Relaxed structures from a DFT study of Ru at the coincidence interface of Rh(111) with O-terminated α-quartz SiO2(0001)

They can include metastable forms and reference structures, such as a clean host or a free molecule. Learned potentials proposed many of the starting structures, and made any amorphous part.

A periodic cell (O48Rh91RuSi20), relaxed in r2SCAN with the first 25 atoms held:
160
Lattice="9.4058 2.3273 0 -6.7184 6.982 0 1.2485 0.1723 25.9086" pbc="T T T"
Si 6.759 2.801 22.11
Si -1.368 5.138 22.058
Si 3.538 5.823 22.062
Si 2.086 1.313 22.208
O 3.373 4.377 22.746
O -1.417 3.805 22.944
O 6.399 4.162 22.872
O -1.533 6.417 23.088
O -4.511 6.906 23.083
O 6.554 1.607 23.213
O 1.36 2.375 23.244
O 3.611 6.901 23.314
Rh -2.983 6.443 24.559
Rh 3.714 4.147 24.734
Rh -0.254 1.803 24.829
Rh 5.121 1.808 24.815
Rh 1.062 4.144 24.845
Rh 6.403 4.155 24.824
Rh -0.327 6.392 24.82
Rh 5.032 6.444 24.834
Rh 1.053 8.769 24.837
Rh 3.719 8.832 24.817
Rh 2.431 1.874 24.937
Rh -1.655 4.065 24.865
Rh 2.333 6.461 24.858
Rh 2.508 0.869 1.046
Rh 3.825 3.2 1.036
Rh 6.521 3.21 1.04
Rh -0.218 5.516 1.031
Rh 5.14 5.525 1.049
Rh 1.153 7.863 1.048
Rh -0.192 0.852 1.107
Rh -1.562 3.199 1.107
Rh 1.156 3.205 1.115
Rh -2.922 5.523 1.054
Rh 2.477 5.519 1.115
Rh -1.547 7.835 1.119
Rh 3.844 7.856 1.064
Rh 7.857 2.397 3.245
Rh -4.24 4.743 3.243
Rh -0.203 2.404 3.272
Rh 2.486 2.402 3.261
Rh 5.178 2.399 3.276
Rh -1.559 4.721 3.28
Rh 1.134 4.738 3.272
Rh 3.829 4.726 3.255
Rh 6.517 4.722 3.269
Rh -0.208 7.05 3.256
Rh -5.576 7.057 3.262
Rh -2.881 7.055 3.291
Rh 2.481 7.051 3.292
Rh 1.142 1.63 5.473
Rh 3.823 1.627 5.476
Rh 6.514 1.63 5.463
Rh -2.904 3.951 5.457
Rh -0.205 3.954 5.466
Rh 2.485 3.954 5.461
Rh 5.167 3.954 5.459
Rh 7.862 3.952 5.466
Rh -4.24 6.282 5.472
Rh -1.547 6.276 5.468
Rh 1.147 6.285 5.468
Rh 3.824 6.281 5.472
Rh 2.486 8.607 5.464
Rh -0.192 5.516 7.639
Rh 5.171 5.51 7.643
Rh -0.205 0.864 7.671
Rh 2.472 0.853 7.672
Rh -1.53 3.168 7.673
Rh 1.125 3.183 7.69
Rh 3.815 3.182 7.667
Rh 6.518 3.175 7.667
Rh -2.884 5.493 7.666
Rh 2.477 5.496 7.697
Rh -1.547 7.831 7.667
Rh 1.15 7.837 7.657
Rh 3.82 7.83 7.686
Rh 5.162 2.412 9.8
Rh 6.51 4.705 9.845
Rh -2.906 7.049 9.805
Rh -0.198 7.048 9.808
Rh 5.173 7.047 9.823
Ru -0.204 2.387 9.888
Rh 2.436 2.388 9.919
Rh 7.858 2.402 9.889
Rh -1.515 4.666 9.857
Rh 1.155 4.715 9.909
Rh 3.782 4.725 9.859
Rh -5.584 7.046 9.853
Rh 2.488 7.054 9.941
Rh 3.835 1.591 11.922
Rh -2.871 3.96 11.948
Rh 5.143 3.959 11.948
Rh -1.562 6.248 11.895
Rh 1.138 1.543 12.04
Rh 6.476 1.673 11.987
Rh -0.187 3.973 12.032
Rh 7.817 3.993 12.017
Rh 3.861 6.335 12.036
Rh 2.47 8.61 12.044
Rh -4.19 6.281 12.06
Rh 1.089 6.392 12.062
Rh 2.463 3.996 12.234
O 5.435 6.007 13.644
O 5.035 1.417 13.723
O 9.82 2.532 13.731
O 3.922 3.726 13.734
O 1.126 4.092 13.815
O 7.909 4.34 13.982
O 0.396 6.627 14.125
O -3.69 6.225 14.272
Rh -1.656 6.529 14.338
Si 4.38 2.561 14.753
Si 8.925 3.397 14.797
Si -3.605 4.689 14.842
Si 1.167 5.378 14.832
O -1.991 4.713 15.34
O 2.638 5.895 15.261
O 3.247 1.836 15.637
O 0.622 1.877 15.664
O 5.546 3.118 15.701
O 8.1 2.467 15.856
O 0.436 4.948 16.218
O 5.008 6.533 16.151
Si 1.927 1.58 16.549
Si 3.517 6.088 16.603
Si 6.71 2.542 16.667
Si -1.062 4.681 16.728
O -4.859 7.069 17.179
O -0.427 8.043 17.153
O -1.224 3.232 17.362
O 3.505 4.709 17.433
O 3.001 7.275 17.565
O 1.958 2.6 17.789
O -1.507 5.817 17.791
O 6.763 3.484 17.973
Si 3.76 8.509 18.294
Si -0.954 7.212 18.437
Si 2.631 3.864 18.505
Si 7.348 4.861 18.558
O 9.301 2.342 19.037
O 6.166 5.842 18.994
O 1.437 4.733 19.136
O -2.164 7.97 19.199
O 4.805 7.999 19.409
O 0.259 6.996 19.482
O 3.61 3.393 19.686
O -1.081 2.279 19.817
Si 5.696 6.874 20.14
Si 4.368 2.136 20.344
Si 9.11 3.288 20.332
Si 1.046 5.818 20.263
O 5.828 2.604 20.811
O 1.176 1.286 20.881
O -2.467 5.264 20.875
O 2.358 6.317 21.05
O 4.891 6.017 21.222
O 0.08 5.177 21.364
O 3.568 1.618 21.647
O 8.28 2.645 21.553

A periodic cell (O48Rh91RuSi20), relaxed in r2SCAN with the first 25 atoms held:
160
Lattice="9.4058 2.3273 0 -6.7184 6.982 0 1.2485 0.1723 25.9086" pbc="T T T"
Si 6.759 2.801 22.11
Si -1.368 5.138 22.058
Si 3.538 5.823 22.062
Si 2.086 1.313 22.208
O 3.373 4.377 22.746
O -1.417 3.805 22.944
O 6.399 4.162 22.872
O -1.533 6.417 23.088
O -4.511 6.906 23.083
O 6.554 1.607 23.213
O 1.36 2.375 23.244
O 3.611 6.901 23.314
Rh -2.983 6.443 24.559
Rh 3.714 4.147 24.734
Rh -0.254 1.803 24.829
Rh 5.121 1.808 24.815
Rh 1.062 4.144 24.845
Rh 6.403 4.155 24.824
Rh -0.327 6.392 24.82
Rh 5.032 6.444 24.834
Rh 1.053 8.769 24.837
Rh 3.719 8.832 24.817
Rh 2.431 1.874 24.937
Rh -1.655 4.065 24.865
Rh 2.333 6.461 24.858
Rh 2.507 0.87 1.047
Rh 3.825 3.202 1.037
Rh 6.52 3.211 1.04
Rh -0.219 5.518 1.031
Rh 5.141 5.527 1.049
Rh 1.153 7.864 1.048
Rh -0.192 0.853 1.106
Rh -1.562 3.2 1.106
Rh 1.155 3.206 1.114
Rh -2.922 5.523 1.054
Rh 2.477 5.519 1.114
Rh -1.547 7.837 1.119
Rh 3.844 7.857 1.063
Rh 7.857 2.398 3.244
Rh -4.239 4.744 3.244
Rh -0.204 2.405 3.27
Rh 2.486 2.404 3.26
Rh 5.177 2.4 3.275
Rh -1.559 4.724 3.278
Rh 1.134 4.74 3.271
Rh 3.826 4.728 3.257
Rh 6.516 4.723 3.269
Rh -5.577 7.058 3.261
Rh -2.882 7.057 3.29
Rh -0.208 7.052 3.255
Rh 2.48 7.055 3.291
Rh 1.142 1.632 5.467
Rh 3.823 1.628 5.474
Rh 6.511 1.633 5.462
Rh -2.904 3.955 5.456
Rh -0.206 3.959 5.462
Rh 2.48 3.954 5.465
Rh 5.168 3.957 5.455
Rh 7.86 3.954 5.463
Rh -4.24 6.285 5.472
Rh -1.547 6.28 5.468
Rh 1.146 6.29 5.467
Rh 3.822 6.279 5.463
Rh 2.485 8.613 5.469
Rh -0.191 5.515 7.643
Rh 5.17 5.517 7.641
Rh -0.206 0.859 7.657
Rh 2.468 0.859 7.674
Rh -1.541 3.179 7.654
Rh 1.129 3.19 7.678
Rh 3.822 3.192 7.652
Rh 6.521 3.181 7.669
Rh -2.888 5.5 7.664
Rh 2.476 5.501 7.698
Rh -1.548 7.837 7.665
Rh 1.149 7.841 7.657
Rh 3.816 7.832 7.68
Rh 5.149 2.416 9.806
Rh 6.492 4.709 9.845
Rh -2.896 7.047 9.808
Rh -0.201 7.056 9.814
Rh 5.167 7.057 9.822
Rh -0.199 2.381 9.893
Rh 2.458 2.395 9.917
Rh 7.837 2.388 9.886
Rh -1.526 4.683 9.853
Rh 1.162 4.738 9.913
Rh 3.788 4.729 9.854
Rh -5.572 7.052 9.871
Rh 2.484 7.054 9.946
Rh 3.805 1.589 11.939
Rh -2.867 3.954 11.941
Rh -1.567 6.249 11.899
Ru 1.122 1.528 11.985
Rh 6.476 1.678 11.992
Rh -0.177 3.961 12.042
Rh 5.137 3.962 11.954
Rh 7.821 4.005 12.032
Rh 3.859 6.336 12.04
Rh 2.481 8.625 12.038
Rh -4.212 6.295 12.072
Rh 1.082 6.389 12.069
Rh 2.451 3.97 12.238
O 5.431 6.01 13.639
O 0.449 0.328 13.692
O 5.023 1.418 13.721
O 3.918 3.731 13.741
O 1.119 4.093 13.825
O 7.881 4.366 14.005
O 0.387 6.63 14.126
O -3.7 6.223 14.276
Rh -1.665 6.532 14.341
Si 4.378 2.563 14.756
Si 8.924 3.442 14.8
Si -3.607 4.686 14.841
Si 1.162 5.385 14.834
O -1.995 4.717 15.342
O 2.633 5.903 15.26
O 3.241 1.843 15.642
O 0.613 1.905 15.692
O 5.554 3.107 15.698
O 8.116 2.461 15.828
O 5.007 6.527 16.149
O 0.433 4.961 16.223
Si 1.925 1.588 16.56
Si 3.514 6.087 16.602
Si 6.729 2.536 16.652
Si -1.066 4.693 16.73
O -0.403 8.04 17.15
O -4.866 7.07 17.174
O -1.222 3.247 17.369
O 3.5 4.706 17.427
O 3.001 7.272 17.566
O 1.965 2.594 17.81
O -1.515 5.83 17.79
O 6.786 3.482 17.955
Si 3.761 8.507 18.293
Si -0.951 7.222 18.435
Si 2.632 3.869 18.511
Si 7.353 4.86 18.556
O 9.303 2.337 19.04
O 6.162 5.83 18.996
O 1.435 4.739 19.135
O -2.161 7.99 19.187
O 4.813 7.997 19.402
O 0.253 7 19.489
O 3.613 3.409 19.695
O -1.079 2.276 19.816
Si 5.698 6.871 20.138
Si 4.368 2.145 20.343
Si 9.111 3.286 20.333
Si 1.044 5.821 20.265
O 5.829 2.607 20.81
O 1.177 1.284 20.881
O -2.462 5.26 20.87
O 2.358 6.318 21.049
O 4.892 6.021 21.224
O 0.083 5.177 21.369
O 3.568 1.618 21.642
O 8.28 2.644 21.555

A slab (O48Rh91RuSi20, net moment 2.1 μB), relaxed in r2SCAN with the first 25 atoms held:
160
Lattice="9.4058 2.3273 0 -6.7184 6.982 0 0 0 39.36" pbc="T T F"
Si 6.759 2.801 15.211
Si -1.368 5.138 15.159
Si 3.538 5.823 15.162
Si 2.086 1.313 15.308
O 3.373 4.377 15.846
O -1.417 3.805 16.044
O 6.399 4.162 15.973
O -1.533 6.417 16.189
O -4.511 6.906 16.183
O 1.36 2.375 16.344
O -0.164 8.589 16.314
O 3.611 6.901 16.414
Rh -2.983 6.443 17.659
Rh 3.714 4.147 17.835
Rh -0.254 1.803 17.93
Rh 5.121 1.808 17.916
Rh 1.062 4.144 17.946
Rh 6.403 4.155 17.924
Rh -0.327 6.392 17.92
Rh 5.032 6.444 17.935
Rh -5.687 6.505 17.917
Rh 1.053 8.769 17.938
Rh 2.431 1.874 18.037
Rh -1.655 4.065 17.965
Rh 2.333 6.461 17.959
O -1.009 1.526 6.526
O 3.762 2.566 6.521
O -4.145 4.892 6.539
O 0.377 6.112 6.501
O 3.199 3.738 7.466
O -4.7 6.042 7.515
O -0.066 7.272 7.527
O -1.519 2.646 7.563
Si 0.858 6.037 8.043
Si -0.592 1.415 8.087
Si 4.126 2.56 8.098
Si -3.801 4.828 8.119
O 2.368 6.276 8.489
O 0.896 1.686 8.586
O 5.583 2.909 8.637
O -2.352 5.137 8.697
O 3.455 1.51 9.122
O 8.156 2.642 9.066
O 0.229 5.003 9.106
O 4.897 6.104 9.116
Si 1.97 1.363 9.742
Si 6.691 2.545 9.748
Si 3.394 5.96 9.691
Si -1.22 4.815 9.792
O 3.216 4.478 10.315
O -4.936 6.85 10.319
O -0.269 8.048 10.335
O -1.294 3.298 10.352
O 3.125 7.01 10.892
O 1.786 2.401 10.975
O 6.608 3.579 10.987
O -1.406 5.822 11.043
Si -5.678 6.042 11.51
Si -2.097 2.58 11.569
Si 2.478 3.737 11.559
Si -0.883 7.244 11.599
O -3.243 3.576 12.082
O 1.358 4.684 12.22
O 2.532 9.228 12.166
O -2.123 8.009 12.301
O 3.555 3.381 12.708
O -4.618 5.713 12.671
O 0.302 7.035 12.678
O -1.086 2.246 12.791
Si -3.703 4.544 13.283
Si -0.312 0.957 13.398
Si 4.353 2.175 13.425
Si 1.047 5.783 13.368
O 5.796 2.666 13.923
O 1.147 1.295 13.987
O -2.453 5.268 13.987
O 2.384 6.27 14.119
O 4.922 5.984 14.359
O 0.096 5.159 14.495
O 8.267 2.674 14.641
O 3.553 1.64 14.726
Rh 5.075 3.373 20.045
Rh 7.771 3.384 20.048
Rh 1.03 5.691 20.043
Rh 1.056 1.028 20.12
Rh 3.757 1.04 20.054
Rh -3.014 3.374 20.058
Rh -0.313 3.373 20.117
Rh 2.403 3.378 20.122
Rh -4.314 5.702 20.07
Rh -1.671 5.696 20.061
Rh 3.727 5.69 20.122
Rh -0.295 8.009 20.128
Rh 2.404 8.039 20.059
Rh -1.64 2.574 22.278
Rh 1.048 2.577 22.291
Rh 3.738 2.572 22.26
Rh 6.425 2.576 22.285
Rh 9.104 2.571 22.259
Rh -2.987 4.917 22.252
Rh -0.307 4.9 22.29
Rh 2.389 4.909 22.281
Rh 5.077 4.901 22.265
Rh -4.327 7.228 22.269
Rh -1.629 7.231 22.295
Rh 1.042 7.225 22.275
Rh 3.732 7.228 22.295
Rh -0.294 1.801 24.469
Rh 2.398 1.797 24.48
Rh 5.076 1.797 24.482
Rh -1.65 4.13 24.472
Rh 1.042 4.133 24.472
Rh 3.736 4.122 24.465
Rh 6.418 4.128 24.467
Rh -5.671 6.454 24.472
Rh -2.984 6.455 24.474
Rh -0.299 6.456 24.487
Rh 2.392 6.458 24.474
Rh 5.078 6.455 24.472
Rh 1.044 8.784 24.477
Rh 1.044 1.031 26.673
Rh 3.735 1.027 26.686
Rh -2.983 3.35 26.664
Rh -0.294 3.351 26.678
Rh 2.38 3.365 26.663
Rh 5.074 3.354 26.672
Rh 7.77 3.36 26.666
Rh -4.327 5.681 26.679
Rh -1.636 5.679 26.684
Rh 1.043 5.688 26.674
Rh 3.734 5.681 26.683
Rh -0.296 8.015 26.703
Rh 2.395 8.015 26.673
Rh 2.39 4.908 28.847
Rh 5.08 4.91 28.846
Rh -1.64 2.588 28.854
Rh 1.055 2.574 28.86
Rh 3.733 2.569 28.863
Rh 6.417 2.575 28.869
Rh 9.101 2.58 28.856
Rh -2.978 4.908 28.855
Rh -0.297 4.91 28.863
Rh -4.326 7.229 28.858
Rh -1.64 7.239 28.916
Rh 1.05 7.231 28.858
Rh 3.735 7.235 28.856
Rh -0.305 1.801 31.009
Rh 2.403 1.792 31.022
Ru 5.07 1.975 30.997
Rh -1.631 4.136 31.016
Rh 1.053 4.117 31.01
Rh 3.74 4.129 31.018
Rh 6.424 4.123 31.019
Rh -3.073 6.39 31.046
Rh 5.066 6.447 31.009
Rh -5.679 6.458 31.014
Rh 2.397 6.468 31.013
Rh 1.025 8.782 31.026
Rh -0.2 6.406 31.051
Rh -1.647 7.444 32.786

A slab (O48Rh91RuSi20, net moment 3.9 μB), relaxed in r2SCAN with the first 25 atoms held:
160
Lattice="9.4058 2.3273 0 -6.7184 6.982 0 0 0 39.36" pbc="T T F"
Si 6.759 2.801 15.211
Si -1.368 5.138 15.159
Si 3.538 5.823 15.162
Si 2.086 1.313 15.308
O 3.373 4.377 15.846
O -1.417 3.805 16.044
O 6.399 4.162 15.973
O -1.533 6.417 16.189
O -4.511 6.906 16.183
O 1.36 2.375 16.344
O -0.164 8.589 16.314
O 3.611 6.901 16.414
Rh -2.983 6.443 17.659
Rh 3.714 4.147 17.835
Rh -0.254 1.803 17.93
Rh 5.121 1.808 17.916
Rh 1.062 4.144 17.946
Rh 6.403 4.155 17.924
Rh -0.327 6.392 17.92
Rh 5.032 6.444 17.935
Rh -5.687 6.505 17.917
Rh 1.053 8.769 17.938
Rh 2.431 1.874 18.037
Rh -1.655 4.065 17.965
Rh 2.333 6.461 17.959
O -1.006 1.521 6.525
O 3.76 2.567 6.522
O -4.148 4.896 6.54
O 0.38 6.108 6.5
O 3.198 3.739 7.469
O -4.702 6.045 7.52
O -0.065 7.27 7.523
O -1.517 2.644 7.559
Si 0.858 6.036 8.043
Si -0.591 1.414 8.086
Si 4.126 2.56 8.099
Si -3.802 4.829 8.12
O 2.368 6.277 8.491
O 0.896 1.687 8.587
O 5.585 2.908 8.636
O -2.351 5.136 8.695
O 3.456 1.51 9.123
O 8.156 2.642 9.066
O 0.23 5.002 9.106
O 4.897 6.104 9.116
Si 1.97 1.363 9.743
Si 6.691 2.545 9.748
Si 3.394 5.959 9.692
Si -1.22 4.814 9.791
O 3.217 4.478 10.315
O -4.935 6.85 10.319
O -0.268 8.047 10.334
O -1.295 3.298 10.351
O 3.126 7.01 10.893
O 1.786 2.4 10.976
O 6.607 3.58 10.986
O -1.407 5.822 11.042
Si -5.677 6.042 11.511
Si -2.098 2.58 11.568
Si 2.479 3.737 11.56
Si -0.884 7.244 11.598
O -3.243 3.576 12.082
O 1.358 4.684 12.221
O 2.532 9.227 12.166
O -2.123 8.009 12.3
O 3.555 3.381 12.709
O -4.617 5.714 12.672
O 0.301 7.034 12.678
O -1.087 2.246 12.791
Si -3.703 4.544 13.283
Si -0.312 0.957 13.398
Si 4.353 2.175 13.425
Si 1.047 5.782 13.368
O 5.796 2.665 13.923
O 1.147 1.295 13.987
O -2.452 5.268 13.986
O 2.384 6.27 14.119
O 4.922 5.984 14.36
O 0.097 5.159 14.496
O 8.267 2.674 14.641
O 3.553 1.639 14.726
Rh 5.075 3.373 20.045
Rh 7.77 3.383 20.048
Rh 1.03 5.691 20.043
Rh 1.056 1.027 20.12
Rh 3.757 1.041 20.055
Rh -3.014 3.374 20.058
Rh -0.313 3.373 20.116
Rh 2.403 3.379 20.121
Rh -4.314 5.702 20.072
Rh -1.672 5.696 20.06
Rh 3.727 5.691 20.123
Rh -0.295 8.009 20.128
Rh 2.404 8.039 20.059
Rh -1.638 2.573 22.276
Rh 1.047 2.578 22.29
Rh 3.737 2.573 22.259
Rh 6.426 2.575 22.284
Rh 9.105 2.571 22.259
Rh -2.987 4.916 22.253
Rh -0.307 4.899 22.29
Rh 2.388 4.91 22.281
Rh 5.079 4.902 22.266
Rh -4.327 7.228 22.271
Rh -1.629 7.23 22.293
Rh 1.042 7.224 22.275
Rh 3.732 7.228 22.297
Rh -0.297 1.801 24.474
Rh 2.397 1.797 24.48
Rh 5.08 1.799 24.475
Rh -1.649 4.13 24.474
Rh 1.044 4.131 24.476
Rh 3.735 4.118 24.46
Rh 6.416 4.132 24.463
Rh -5.671 6.454 24.473
Rh -2.984 6.454 24.474
Rh -0.299 6.454 24.485
Rh 2.392 6.457 24.477
Rh 5.077 6.455 24.475
Rh 1.045 8.784 24.478
Rh 1.041 1.031 26.672
Rh 3.735 1.028 26.674
Rh -0.296 3.348 26.683
Rh -2.984 3.351 26.665
Rh 2.385 3.361 26.669
Rh 5.075 3.353 26.671
Rh 7.763 3.358 26.667
Rh -4.328 5.681 26.683
Rh -1.636 5.68 26.686
Rh 1.048 5.686 26.677
Rh 3.736 5.678 26.678
Rh -0.293 8.014 26.698
Rh 2.398 8.014 26.672
Rh -1.642 2.585 28.861
Rh 1.055 2.582 28.859
Rh 3.736 2.575 28.857
Rh 6.417 2.579 28.865
Rh 9.105 2.576 28.865
Rh -2.975 4.903 28.858
Rh -0.298 4.91 28.868
Rh 2.392 4.908 28.851
Rh 5.081 4.901 28.852
Rh -4.324 7.233 28.868
Rh -1.643 7.233 28.88
Rh 1.04 7.232 28.862
Rh 3.737 7.236 28.866
Ru -5.678 6.458 30.941
Rh -0.282 1.786 31.015
Rh 2.374 1.786 31.021
Rh 5.065 1.897 31.049
Rh -1.644 4.136 31.025
Rh 1.047 4.113 31.015
Rh 3.73 4.145 31.013
Rh 6.435 4.13 31.015
Rh 2.406 6.481 31.018
Rh 5.057 6.454 31.017
Rh 1.068 8.793 31.024
Rh -3.097 6.396 31.052
Rh -0.197 6.413 31.051
Rh -1.649 7.214 32.855

A slab (O48Rh91RuSi20, net moment 4.5 μB), relaxed in r2SCAN with the first 25 atoms held:
160
Lattice="9.4058 2.3273 0 -6.7184 6.982 0 0 0 39.36" pbc="T T F"
Si 6.759 2.801 15.211
Si -1.368 5.138 15.159
Si 3.538 5.823 15.162
Si 2.086 1.313 15.308
O 3.373 4.377 15.846
O -1.417 3.805 16.044
O 6.399 4.162 15.973
O -1.533 6.417 16.189
O -4.511 6.906 16.183
O 1.36 2.375 16.344
O -0.164 8.589 16.314
O 3.611 6.901 16.414
Rh -2.983 6.443 17.659
Rh 3.714 4.147 17.835
Rh -0.254 1.803 17.93
Rh 5.121 1.808 17.916
Rh 1.062 4.144 17.946
Rh 6.403 4.155 17.924
Rh -0.327 6.392 17.92
Rh 5.032 6.444 17.935
Rh -5.687 6.505 17.917
Rh 1.053 8.769 17.938
Rh 2.431 1.874 18.037
Rh -1.655 4.065 17.965
Rh 2.333 6.461 17.959
O -1.006 1.52 6.522
O 3.761 2.566 6.518
O -4.149 4.898 6.537
O 0.377 6.109 6.496
O 3.199 3.738 7.466
O -4.704 6.043 7.519
O -0.067 7.269 7.521
O -1.516 2.644 7.556
Si 0.857 6.035 8.04
Si -0.59 1.414 8.084
Si 4.127 2.559 8.095
Si -3.803 4.827 8.116
O 2.366 6.276 8.488
O 0.897 1.686 8.584
O 5.585 2.906 8.632
O -2.353 5.135 8.694
O 3.456 1.509 9.119
O 8.157 2.643 9.064
O 0.228 5.001 9.102
O 4.896 6.101 9.111
Si 1.97 1.363 9.74
Si 6.691 2.545 9.745
Si 3.393 5.959 9.688
Si -1.221 4.814 9.789
O -1.296 3.298 10.35
O 3.215 4.478 10.313
O -4.934 6.851 10.317
O -0.268 8.048 10.332
O 3.127 7.01 10.889
O 1.786 2.4 10.974
O 6.606 3.58 10.983
O -1.406 5.823 11.04
Si -5.676 6.041 11.509
Si -2.097 2.579 11.566
Si 2.479 3.736 11.558
Si -0.883 7.244 11.597
O -3.242 3.575 12.083
O 1.359 4.683 12.22
O 2.533 9.226 12.166
O -2.121 8.007 12.3
O 3.557 3.38 12.706
O -4.617 5.712 12.67
O 0.303 7.033 12.675
O -1.086 2.243 12.788
Si -3.703 4.544 13.283
Si -0.312 0.955 13.397
Si 4.353 2.174 13.424
Si 1.047 5.782 13.367
O 5.796 2.666 13.923
O 1.147 1.294 13.987
O -2.453 5.268 13.987
O 2.384 6.27 14.118
O 4.922 5.984 14.359
O 0.096 5.16 14.495
O 8.266 2.673 14.641
O 3.553 1.639 14.725
Rh 5.074 3.373 20.045
Rh 7.77 3.383 20.047
Rh 1.031 5.691 20.044
Rh 1.056 1.028 20.12
Rh 3.758 1.04 20.055
Rh -3.014 3.374 20.057
Rh -0.313 3.373 20.117
Rh 2.403 3.379 20.122
Rh -4.314 5.702 20.07
Rh -1.672 5.696 20.06
Rh 3.727 5.69 20.123
Rh -0.295 8.009 20.128
Rh 2.404 8.039 20.059
Rh -1.64 2.573 22.277
Rh 1.046 2.579 22.29
Rh 3.738 2.572 22.26
Rh 6.425 2.576 22.286
Rh 9.105 2.571 22.259
Rh -2.988 4.916 22.252
Rh -0.308 4.9 22.29
Rh 2.389 4.91 22.282
Rh 5.079 4.902 22.265
Rh -4.328 7.228 22.269
Rh -1.629 7.231 22.294
Rh 1.042 7.225 22.276
Rh 3.732 7.228 22.296
Rh -0.297 1.801 24.474
Rh 2.401 1.799 24.472
Rh 5.077 1.798 24.482
Rh -1.649 4.131 24.473
Rh 1.043 4.128 24.473
Rh 3.734 4.124 24.462
Rh 6.418 4.13 24.468
Rh -5.67 6.455 24.474
Rh -2.985 6.454 24.472
Rh -0.299 6.454 24.486
Rh 2.391 6.459 24.477
Rh 5.078 6.455 24.474
Rh 1.044 8.784 24.477
Rh 1.045 1.035 26.663
Rh 3.733 1.027 26.68
Rh -2.984 3.349 26.665
Rh -0.295 3.35 26.684
Rh 2.385 3.362 26.667
Rh 5.072 3.355 26.668
Rh 7.768 3.357 26.675
Rh -4.33 5.681 26.682
Rh -1.634 5.678 26.686
Rh 1.047 5.684 26.672
Rh 3.734 5.682 26.685
Rh -0.292 8.014 26.699
Rh 2.398 8.016 26.672
Rh -1.642 2.595 28.86
Rh 1.055 2.577 28.861
Rh 3.735 2.573 28.859
Rh 6.419 2.577 28.877
Rh 9.1 2.578 28.867
Rh -2.982 4.909 28.86
Rh -0.296 4.914 28.867
Rh 2.391 4.905 28.852
Rh 5.08 4.902 28.853
Rh -4.324 7.234 28.859
Rh -1.649 7.23 28.872
Rh 1.046 7.238 28.874
Rh 3.74 7.231 28.857
Rh -0.308 1.786 31.016
Rh 2.372 1.803 31.018
Rh -1.644 4.12 31.022
Rh 1.052 4.133 31.014
Rh 3.733 4.129 31.013
Rh 6.441 4.124 31.02
Rh -3.06 6.406 31.044
Rh -5.704 6.455 31.018
Rh 2.39 6.473 31.017
Rh 5.064 6.454 31.015
Ru 1.052 8.795 30.951
Rh 5.088 1.891 31.053
Rh -0.216 6.436 31.057
Rh -1.665 7.229 32.886
